Relaxed point defects in GeZn11S16Cs8 (P1)

Each is one defect in a periodic cell, named by the atoms that it adds and removes. Nearby atoms may have rearranged, and its site needn't be the most stable one. Unless it was free, the lattice is the bulk crystal's, which may come from another functional.

Na in place of one Zn atom (Cs16Ge2NaS32Zn21, charge -1), relaxed in r2SCAN:
72
Lattice="0.0196 11.2844 0.0079 11.8739 0.0201 0.1449 5.7682 0.0148 -14.0227" pbc="T T T"
Zn 5.791 8.188 -13.965
Zn 8.785 2.622 -13.863
Na 8.757 8.929 -13.929
Zn 17.506 0.053 -13.781
Ge 17.592 3.466 -13.813
Zn 8.841 5.714 -13.833
S 10.454 1.456 -12.713
S 13.323 4.173 -12.687
S 15.915 7.092 -12.679
S 13.066 9.826 -12.655
S 16.229 1.689 -12.646
S 10.267 7.105 -12.596
S 6.764 9.843 -12.547
S 7.829 4.136 -12.351
Cs 7.249 7.015 -10.563
Cs 7.355 1.336 -10.501
Cs 13.294 1.418 -10.457
Cs 4.427 4.347 -10.526
Cs 13.154 7.041 -10.464
Cs 10.226 9.956 -10.465
Cs 15.913 9.928 -10.41
Cs 10.483 4.276 -10.326
S 6.87 9.727 -8.522
S 4.516 1.567 -8.344
S 4.137 7.116 -8.336
S 7.557 4.147 -8.248
S 13.44 4.163 -8.162
S 13.105 9.79 -8.153
S 10.536 1.44 -8.112
S 10.071 7.348 -8.053
Zn 5.762 8.187 -7.076
Zn 5.777 11.268 -7.094
Zn 8.831 2.529 -6.954
Zn 2.908 2.584 -7.012
Zn 5.863 3.1 -7.02
Zn 11.81 3.097 -6.87
Zn 8.796 5.663 -6.931
Zn 14.761 5.651 -6.864
Zn 14.745 8.749 -6.865
Ge 8.726 9.031 -6.851
Zn 11.839 8.26 -6.747
Zn 11.926 11.29 -6.745
S 7.128 1.439 -5.782
S 4.231 4.152 -5.725
S 10.105 4.159 -5.667
S 7.429 7.192 -5.737
S 4.524 9.779 -5.74
S 13.501 7.134 -5.552
S 13.175 1.588 -5.544
S 10.917 9.809 -5.256
Cs 4.362 1.363 -3.457
Cs 7.188 4.29 -3.542
Cs 7.618 9.967 -3.466
Cs 10.318 1.379 -3.397
Cs 4.489 7.026 -3.404
Cs 13.275 4.309 -3.332
Cs 10.496 7.01 -3.319
Cs 1.689 9.885 -3.282
S 9.913 4.133 -1.478
S 4.893 9.822 -1.424
S 7.242 1.544 -1.299
S 7.604 7.205 -1.279
S 4.266 4.138 -1.237
S 1.558 6.936 -1.161
S 1.234 1.647 -1.092
S 10.585 9.819 -1.148
Zn 8.828 2.614 -0.008
Zn 5.923 3.106 0.03
Zn 8.821 5.648 -0.022
Zn 5.937 8.232 0.028
Zn 6.035 11.271 -0.023
Zn 8.911 8.735 0.076

Na in place of one Zn atom (Cs16Ge2NaS32Zn21, charge +1), relaxed in r2SCAN:
72
Lattice="0.0196 11.2844 0.0079 11.8739 0.0201 0.1449 5.7682 0.0148 -14.0227" pbc="T T T"
Zn 11.695 0.152 -13.939
Ge 17.639 3.091 -13.865
Na 11.692 3.554 -13.928
Zn 11.715 8.203 -13.939
Zn 17.65 8.256 -13.867
Zn 17.649 11.206 -13.859
Zn 14.499 2.577 -13.818
Zn 14.67 8.78 -13.847
Zn 14.738 5.724 -13.668
S 7.263 4.147 -12.786
S 9.995 7.069 -12.766
S 7.116 9.812 -12.723
S 10.271 1.495 -12.621
S 16.428 1.634 -12.643
S 12.968 9.807 -12.639
S 16.052 7.259 -12.525
S 13.692 4.172 -12.35
Cs 7.201 7.028 -10.513
Cs 10.175 9.919 -10.475
Cs 7.418 1.354 -10.415
Cs 15.976 9.996 -10.39
Cs 13.229 1.395 -10.314
Cs 10.416 4.288 -10.316
Cs 4.464 4.356 -10.321
Cs 13.167 7.054 -10.327
S 6.83 9.759 -8.562
S 4.502 1.561 -8.32
S 4.147 7.15 -8.307
S 7.556 4.16 -8.239
S 10.505 1.451 -8.1
S 13.401 4.179 -8.118
S 10.134 7.274 -8.096
S 13.106 9.808 -8.137
Zn 5.797 8.223 -7.073
Zn 5.781 11.27 -7.085
Zn 5.859 3.085 -7.011
Zn 8.818 2.538 -6.931
Zn 14.757 2.607 -6.857
Zn 8.817 5.675 -6.925
Zn 14.757 5.673 -6.856
Zn 14.763 8.778 -6.854
Ge 8.813 9.048 -6.919
Zn 11.779 3.095 -6.841
Zn 11.847 8.248 -6.77
Zn 11.886 11.284 -6.746
S 7.135 1.438 -5.76
S 4.233 4.159 -5.732
S 7.505 7.264 -5.743
S 4.548 9.792 -5.712
S 10.075 4.157 -5.612
S 13.142 1.573 -5.538
S 13.507 7.172 -5.543
S 10.831 9.784 -5.277
Cs 4.406 1.374 -3.538
Cs 7.225 4.274 -3.526
Cs 13.173 4.368 -3.532
Cs 4.488 7.036 -3.515
Cs 1.684 9.973 -3.453
Cs 10.216 1.359 -3.433
Cs 7.488 9.92 -3.367
Cs 10.454 7.04 -3.342
S 3.942 4.141 -1.501
S 1.609 7.235 -1.328
S 7.359 1.486 -1.224
S 1.203 1.599 -1.206
S 4.687 9.797 -1.204
S 10.37 4.148 -1.069
S 7.668 7.067 -1.089
S 10.54 9.821 -1.121
Zn 2.915 5.699 -0.181
Zn 3.127 2.553 -0.025
Zn 2.989 8.755 -0.004

Na in place of one Zn atom (Cs16Ge2NaS32Zn21, atomic moments summing to 0.6 μB), relaxed in r2SCAN:
72
Lattice="0.0196 11.2844 0.0079 11.8739 0.0201 0.1449 5.7682 0.0148 -14.0227" pbc="T T T"
Zn 8.836 2.653 -13.978
Zn 8.859 5.668 -13.938
Zn 11.722 8.191 -13.943
Zn 8.772 8.666 -13.887
Zn 11.728 11.292 -13.939
S 10.402 1.533 -12.679
S 15.942 7.077 -12.656
S 13.054 9.781 -12.68
S 16.358 1.935 -12.594
S 13.294 4.2 -12.616
S 10.159 7.108 -12.607
S 7.129 9.574 -12.594
S 7.623 4.153 -12.542
Cs 7.363 1.337 -10.485
Cs 10.174 9.947 -10.488
Cs 16.041 9.916 -10.526
Cs 13.328 1.396 -10.392
Cs 4.398 4.413 -10.406
Cs 7.261 6.954 -10.439
Cs 13.14 7.068 -10.389
Cs 10.421 4.278 -10.337
S 6.859 9.755 -8.524
S 4.511 1.568 -8.339
S 4.138 7.163 -8.325
S 7.567 4.125 -8.243
S 13.426 4.186 -8.15
S 13.131 9.822 -8.184
S 10.531 1.454 -8.135
S 10.081 7.339 -8.056
Zn 5.776 8.214 -7.062
Zn 5.774 11.276 -7.082
Zn 2.904 2.599 -7.013
Zn 5.867 3.083 -7.015
Zn 8.832 2.505 -6.94
Zn 11.801 3.099 -6.873
Zn 8.799 5.657 -6.928
Zn 14.762 5.684 -6.868
Zn 14.762 8.804 -6.869
Zn 11.853 8.29 -6.789
Ge 8.744 9.043 -6.85
Zn 11.93 11.304 -6.78
S 7.131 1.432 -5.756
S 10.092 4.141 -5.654
S 4.244 4.172 -5.741
S 7.435 7.193 -5.731
S 4.54 9.798 -5.706
S 13.167 1.597 -5.553
S 13.508 7.185 -5.572
S 10.894 9.826 -5.3
Cs 4.331 1.381 -3.492
Cs 7.231 4.25 -3.523
Cs 13.271 4.44 -3.475
Cs 4.519 7.049 -3.468
Cs 10.404 6.972 -3.453
Cs 10.294 1.354 -3.399
Cs 7.514 9.938 -3.375
Cs 1.657 9.891 -3.323
S 1.294 1.917 -1.287
S 4.364 4.182 -1.257
S 10.038 4.155 -1.332
S 7.514 7.104 -1.262
S 10.537 9.57 -1.272
S 7.253 1.515 -1.194
S 1.728 7.057 -1.21
S 4.621 9.773 -1.171
Zn 0.013 8.165 0.006
Zn 8.9 8.66 0.024
Zn 8.814 2.642 0.103
Zn 5.944 3.129 0.074
Ge 11.871 3.387 0.147
Zn 8.8 5.665 0.073
Na 11.895 11.303 0.134
